Relaxed point defects in GaGe2Sb (I-42d)

Each is one defect in a periodic cell, named by the atoms that it adds and removes. Nearby atoms may have rearranged, and its site needn't be the most stable one. Unless it was free, the lattice is the bulk crystal's, which may come from another functional.

One interstitial Pd atom (Ga12Ge24PdSb12, charge +2), loosely relaxed in r2SCAN+rVV10:
49
Lattice="2.947 -8.8411 -5.9169 2.947 8.8411 -5.9169 8.8411 -2.947 5.9169" pbc="T T T"
Sb 8.849 -0.002 -8.862
Ga 5.875 -2.948 -8.748
Ge 4.458 1.625 -7.478
Ge 7.364 -1.612 -7.386
Ge 4.402 -4.277 -7.321
Sb 5.892 -5.91 -5.874
Ga 8.815 -2.953 -5.882
Sb 5.851 0.005 -5.887
Sb 11.794 -0.02 -5.905
Ga 8.838 2.928 -5.896
Ge 13.354 -4.343 -4.579
Ge 4.398 4.209 -4.648
Ge 4.242 -7.387 -4.406
Ge 7.54 -4.433 -4.411
Ge 4.237 -1.501 -4.411
Ge 10.141 -1.497 -4.442
Ge 7.522 1.476 -4.435
Ga 2.98 -5.854 -2.966
Sb 5.912 -2.95 -2.958
Ga 8.803 -5.91 -2.913
Sb 11.759 -2.994 -2.924
Ga 2.96 -0.035 -2.924
Ga 8.808 -0.046 -2.934
Sb 5.876 2.933 -2.896
Sb 11.791 2.925 -2.934
Ge 7.318 4.717 -1.572
Ge 10.341 -10.463 -1.488
Ge 4.459 -4.607 -1.478
Ge 1.486 -1.336 -1.462
Ge 10.251 1.317 -1.488
Ge 7.352 -7.22 -1.433
Ge 10.286 -4.63 -1.447
Ge 7.359 -1.331 -1.437
Ge 4.391 1.287 -1.434
Ga 11.73 -0.197 -0.062
Ga 11.765 -5.89 0.033
Sb 8.821 -2.988 0.02
Sb 3.002 -2.949 -0.009
Ga 0.053 0.034 -0.038
Ga 5.89 -0.009 0.004
Sb 8.624 3.01 -0.016
Pd 10.906 2.03 0.96
Ge 10.477 -7.378 1.495
Ge 7.187 -4.468 1.501
Ge 10.464 -1.551 1.523
Ge 4.607 -1.468 1.504
Ge 7.111 1.462 1.524
Ga 5.961 -2.927 2.936
Sb 8.86 0.036 2.931

One interstitial Pd atom (Ga12Ge24PdSb12), loosely relaxed in r2SCAN+rVV10:
49
Lattice="2.947 -8.8411 -5.9169 2.947 8.8411 -5.9169 8.8411 -2.947 5.9169" pbc="T T T"
Ga 5.899 -0.004 -11.816
Ga 5.894 -2.977 -8.903
Ge 7.345 -1.658 -7.418
Ge 4.394 1.646 -7.437
Ge 4.471 -4.234 -7.339
Ga 8.83 -2.954 -5.962
Sb 5.875 0.005 -5.959
Sb 5.931 -5.892 -5.879
Ga 2.993 -2.933 -5.896
Sb 11.787 0.001 -5.912
Ge 10.124 -1.497 -4.474
Ge 7.531 1.477 -4.488
Ge 4.228 4.406 -4.482
Ge 4.252 -7.369 -4.431
Ge 7.558 -4.392 -4.419
Ge 13.438 -4.44 -4.445
Ge 4.268 -1.457 -4.42
Sb 5.896 -8.849 -2.966
Ga 2.957 -5.884 -2.965
Sb 11.782 -2.958 -2.996
Ga 8.843 0.004 -3.033
Sb 5.884 2.94 -3.007
Ga 8.833 -5.832 -2.904
Sb 5.922 -2.913 -2.943
Ga 3.03 -0.009 -2.89
Ge 10.336 1.329 -1.596
Ge 7.369 -7.207 -1.481
Ge 4.432 -4.58 -1.49
Ge 10.356 -4.592 -1.452
Ge 1.488 -1.276 -1.463
Ge 7.425 -1.257 -1.451
Ge 7.334 4.599 -1.536
Ge 10.276 -10.546 -1.438
Ge 4.472 1.328 -1.44
Ga 11.771 0.012 -0.061
Sb 8.843 2.981 -0.057
Ga 5.906 -5.882 -0.027
Sb 2.954 -2.946 -0.01
Sb 8.888 -2.944 0.015
Ga 5.936 0.025 0.032
Pd 9.086 0.246 0.488
Ge 10.51 -7.356 1.471
Ge 7.201 -4.412 1.457
Ge 4.603 -1.464 1.468
Ge 10.556 -1.502 1.558
Ge 7.161 1.511 1.566
Sb 8.886 -5.838 2.917
Ga 5.889 -2.954 2.928
Sb 8.84 -0.007 3.135
